Relaxed structures from a DFT study of these cases:
- a bilayer of α-In2Se3 (fourfold side up) on α-In2Se3 (fourfold side down) in AbBcA BaCcB stacking; under a vertical pressure of 0.5 GPa, sites lettered from the bottom, anions in capitals
- a bilayer of α-In2Se3 (fourfold side up) on α-In2Se3 (fourfold side down) midway between AbBcA BaCcB and AbBcA CbAaC stacking; under a vertical pressure of 0.5 GPa, sites lettered from the bottom, anions in capitals
- a bilayer of α-In2Se3 (fourfold side up) on α-In2Se3 (fourfold side down) in AbBcA AcBbA stacking; under a vertical pressure of 0.5 GPa, sites lettered from the bottom, anions in capitals
- a bilayer of α-In2Se3 (fourfold side up) on α-In2Se3 (fourfold side down) sliding from AbBcA BaCcB to AbBcA CbAaC stacking; under a vertical pressure of 0.5 GPa, sites lettered from the bottom, anions in capitals
- a bilayer of α-In2Se3 (fourfold side up) on α-In2Se3 (fourfold side down) with its upper layer shifted 5/12 of the cell's long diagonal from AbBcA AcBbA stacking; under a vertical pressure of 0.5 GPa, sites lettered from the bottom, anions in capitals

They can include metastable forms, forms that only their symmetry keeps from distorting, and reference structures, such as a clean host or a free molecule. Many lattices were held, and may come from another functional.

A free-standing sheet (4 In and 6 Se atoms), relaxed in r2SCAN+rVV10 under a vertical pressure of 0.5 GPa:
10
Lattice="3.4881 -2.0138 0 3.4881 2.0138 0 0 0 31" pbc="T T F"
Se 0 0 6.886
In 2.325 0 8.124
Se 2.325 0 10.63
In 4.651 0 12.31
Se 0 0 13.622
Se 0 0 17.378
In 4.651 0 18.69
Se 2.325 0 20.37
In 2.325 0 22.876
Se 0 0 24.114

A free-standing sheet (4 In and 6 Se atoms), relaxed in r2SCAN+rVV10 with the layers' lateral shift held under a vertical pressure of 0.5 GPa:
10
Lattice="3.4881 -2.0138 0 3.4881 2.0138 0 0 0 31" pbc="T T F"
Se 0.064 0 7.331
In 2.392 0 8.569
Se 2.303 0 11.073
In 4.599 0 12.753
Se 6.919 0 14.064
Se 2.157 0 17.05
In 6.858 0 18.348
Se 4.027 0 20.228
In 2.188 0 22.152
Se 6.862 0 23.431

A free-standing sheet (4 In and 6 Se atoms), relaxed in r2SCAN+rVV10 under a vertical pressure of 0.5 GPa:
10
Lattice="3.4881 -2.0138 0 3.4881 2.0138 0 0 0 31" pbc="T T F"
Se 0 0 7.279
In 2.325 0 8.517
Se 2.325 0 11.023
In 4.651 0 12.702
Se 0 0 14.011
Se 2.325 0 16.988
In 0 0 18.299
Se 4.651 0 19.977
In 4.651 0 22.483
Se 2.325 0 23.721

A free-standing sheet (4 In and 6 Se atoms), relaxed in r2SCAN+rVV10 with the layers' lateral shift held under a vertical pressure of 0.5 GPa:
10
Lattice="3.4881 -2.0138 0 3.4881 2.0138 0 0 0 31" pbc="T T F"
Se 6.873 0 7.257
In 2.217 0 8.495
Se 2.365 0 10.997
In 4.734 0 12.678
Se 0.088 0 13.988
Se 2.854 0 17.011
In 0.53 0 18.322
Se 5.21 0 20.001
In 5.297 0 22.506
Se 2.969 0 23.744

A free-standing sheet (4 In and 6 Se atoms), relaxed in r2SCAN+rVV10 with the layers' lateral shift held under a vertical pressure of 0.5 GPa:
10
Lattice="3.4881 -2.0138 0 3.4881 2.0138 0 0 0 31" pbc="T T F"
Se 6.959 0 7.213
In 2.307 0 8.451
Se 2.331 0 10.957
In 4.664 0 12.636
Se 0.018 0 13.947
Se 3.506 0 17.053
In 1.176 0 18.364
Se 5.819 0 20.043
In 5.795 0 22.549
Se 3.471 0 23.787

A free-standing sheet (4 In and 6 Se atoms), relaxed in rev-vdW-DF2 under a vertical pressure of 0.5 GPa:
10
Lattice="3.5131 -2.0283 0 3.5131 2.0283 0 0 0 31" pbc="T T F"
Se 0 0 6.863
In 2.342 0 8.123
Se 2.342 0 10.658
In 4.684 0 12.333
Se 0 0 13.669
Se 0 0 17.331
In 4.684 0 18.667
Se 2.342 0 20.342
In 2.342 0 22.877
Se 0 0 24.137

A free-standing sheet (4 In and 6 Se atoms), relaxed in rev-vdW-DF2 with the layers' lateral shift held under a vertical pressure of 0.5 GPa:
10
Lattice="3.5131 -2.0283 0 3.5131 2.0283 0 0 0 31" pbc="T T F"
Se 0.068 0 7.332
In 2.412 0 8.591
Se 2.321 0 11.126
In 4.629 0 12.802
Se 6.964 0 14.138
Se 2.184 0 16.981
In 6.917 0 18.305
Se 4.067 0 20.195
In 2.187 0 22.115
Se 6.895 0 23.416

A free-standing sheet (4 In and 6 Se atoms), relaxed in rev-vdW-DF2 under a vertical pressure of 0.5 GPa:
10
Lattice="3.5131 -2.0283 0 3.5131 2.0283 0 0 0 31" pbc="T T F"
Se 0 0 7.28
In 2.342 0 8.54
Se 2.342 0 11.075
In 4.684 0 12.749
Se 0 0 14.084
Se 2.342 0 16.914
In 0 0 18.253
Se 4.684 0 19.924
In 4.684 0 22.461
Se 2.342 0 23.72

A free-standing sheet (4 In and 6 Se atoms), relaxed in rev-vdW-DF2 with the layers' lateral shift held under a vertical pressure of 0.5 GPa:
10
Lattice="3.5131 -2.0283 0 3.5131 2.0283 0 0 0 31" pbc="T T F"
Se 6.899 0 7.256
In 2.209 0 8.516
Se 2.392 0 11.046
In 4.786 0 12.723
Se 0.109 0 14.059
Se 2.872 0 16.939
In 0.532 0 18.277
Se 5.247 0 19.951
In 5.337 0 22.486
Se 2.992 0 23.746

A free-standing sheet (4 In and 6 Se atoms), relaxed in rev-vdW-DF2 with the layers' lateral shift held under a vertical pressure of 0.5 GPa:
10
Lattice="3.5131 -2.0283 0 3.5131 2.0283 0 0 0 31" pbc="T T F"
Se 6.991 0 7.209
In 2.305 0 8.469
Se 2.356 0 11.005
In 4.711 0 12.678
Se 0.032 0 14.016
Se 3.545 0 16.984
In 1.198 0 18.322
Se 5.869 0 19.995
In 5.818 0 22.531
Se 3.478 0 23.791

A free-standing sheet (4 In and 6 Se atoms), relaxed in optB86b-vdW under a vertical pressure of 0.5 GPa:
10
Lattice="3.505 -2.0236 0 3.505 2.0236 0 0 0 31" pbc="T T F"
Se 0 0 6.86
In 2.337 0 8.123
Se 2.337 0 10.656
In 4.673 0 12.332
Se 0 0 13.669
Se 0 0 17.331
In 4.673 0 18.668
Se 2.337 0 20.344
In 2.337 0 22.877
Se 0 0 24.14

A free-standing sheet (4 In and 6 Se atoms), relaxed in optB86b-vdW with the layers' lateral shift held under a vertical pressure of 0.5 GPa:
10
Lattice="3.505 -2.0236 0 3.505 2.0236 0 0 0 31" pbc="T T F"
Se 0.071 0 7.328
In 2.41 0 8.592
Se 2.312 0 11.123
In 4.616 0 12.799
Se 6.947 0 14.137
Se 2.182 0 16.985
In 6.902 0 18.311
Se 4.069 0 20.199
In 2.175 0 22.111
Se 6.871 0 23.415

A free-standing sheet (4 In and 6 Se atoms), relaxed in optB86b-vdW under a vertical pressure of 0.5 GPa:
10
Lattice="3.505 -2.0236 0 3.505 2.0236 0 0 0 31" pbc="T T F"
Se 0 0 7.274
In 2.337 0 8.537
Se 2.337 0 11.07
In 4.673 0 12.745
Se 0 0 14.082
Se 2.337 0 16.916
In 0 0 18.257
Se 4.673 0 19.929
In 4.673 0 22.463
Se 2.337 0 23.727

A free-standing sheet (4 In and 6 Se atoms), relaxed in optB86b-vdW with the layers' lateral shift held under a vertical pressure of 0.5 GPa:
10
Lattice="3.505 -2.0236 0 3.505 2.0236 0 0 0 31" pbc="T T F"
Se 6.875 0 7.253
In 2.195 0 8.517
Se 2.392 0 11.042
In 4.781 0 12.721
Se 0.114 0 14.058
Se 2.86 0 16.939
In 0.526 0 18.28
Se 5.232 0 19.954
In 5.331 0 22.486
Se 2.991 0 23.75

A free-standing sheet (4 In and 6 Se atoms), relaxed in optB86b-vdW with the layers' lateral shift held under a vertical pressure of 0.5 GPa:
10
Lattice="3.505 -2.0236 0 3.505 2.0236 0 0 0 31" pbc="T T F"
Se 6.973 0 7.204
In 2.298 0 8.467
Se 2.351 0 11
In 4.701 0 12.674
Se 0.033 0 14.014
Se 3.538 0 16.986
In 1.196 0 18.326
Se 5.856 0 20
In 5.803 0 22.533
Se 3.468 0 23.796

A free-standing sheet (4 In and 6 Se atoms), relaxed in LDA under a vertical pressure of 0.5 GPa:
10
Lattice="3.4482 -1.9908 0 3.4482 1.9908 0 0 0 31" pbc="T T F"
Se 0 0 7.006
In 2.299 0 8.245
Se 2.299 0 10.741
In 4.598 0 12.38
Se 0 0 13.697
Se 0 0 17.303
In 4.598 0 18.62
Se 2.299 0 20.259
In 2.299 0 22.755
Se 0 0 23.994

A free-standing sheet (4 In and 6 Se atoms), relaxed in LDA with the layers' lateral shift held under a vertical pressure of 0.5 GPa:
10
Lattice="3.4482 -1.9908 0 3.4482 1.9908 0 0 0 31" pbc="T T F"
Se 0.062 0 7.513
In 2.363 0 8.752
Se 2.278 0 11.247
In 4.548 0 12.885
Se 6.84 0 14.206
Se 2.163 0 16.921
In 6.804 0 18.228
Se 4.016 0 20.081
In 2.118 0 21.943
Se 6.737 0 23.224

A free-standing sheet (4 In and 6 Se atoms), relaxed in LDA under a vertical pressure of 0.5 GPa:
10
Lattice="3.4482 -1.9908 0 3.4482 1.9908 0 0 0 31" pbc="T T F"
Se 0 0 7.456
In 2.299 0 8.695
Se 2.299 0 11.19
In 4.598 0 12.827
Se 0 0 14.146
Se 2.299 0 16.851
In 0 0 18.175
Se 4.598 0 19.809
In 4.598 0 22.306
Se 2.299 0 23.545

A free-standing sheet (4 In and 6 Se atoms), relaxed in LDA with the layers' lateral shift held under a vertical pressure of 0.5 GPa:
10
Lattice="3.4482 -1.9908 0 3.4482 1.9908 0 0 0 31" pbc="T T F"
Se 6.785 0 7.424
In 2.183 0 8.663
Se 2.343 0 11.155
In 4.685 0 12.795
Se 0.096 0 14.115
Se 2.827 0 16.884
In 0.531 0 18.206
Se 5.153 0 19.842
In 5.227 0 22.339
Se 2.927 0 23.578

A free-standing sheet (4 In and 6 Se atoms), relaxed in LDA with the layers' lateral shift held under a vertical pressure of 0.5 GPa:
10
Lattice="3.4482 -1.9908 0 3.4482 1.9908 0 0 0 31" pbc="T T F"
Se 6.858 0 7.381
In 2.259 0 8.621
Se 2.314 0 11.117
In 4.626 0 12.753
Se 0.035 0 14.075
Se 3.483 0 16.925
In 1.178 0 18.247
Se 5.762 0 19.883
In 5.707 0 22.379
Se 3.41 0 23.619

A free-standing sheet (4 In and 6 Se atoms), relaxed in r2SCAN+rVV10 with the layers' lateral shift held under a vertical pressure of 0.5 GPa:
10
Lattice="3.4881 -2.0138 0 3.4881 2.0138 0 0 0 31" pbc="T T F"
Se 3.478 1.875 7.185
In 2.314 -0.146 8.423
Se 2.325 0.049 10.922
In 4.659 0.115 12.606
Se 3.502 -1.893 13.917
Se 3.502 0.383 17.083
In 1.171 0.388 18.394
Se 5.813 0.454 20.078
In 5.803 0.649 22.577
Se 3.478 0.642 23.815
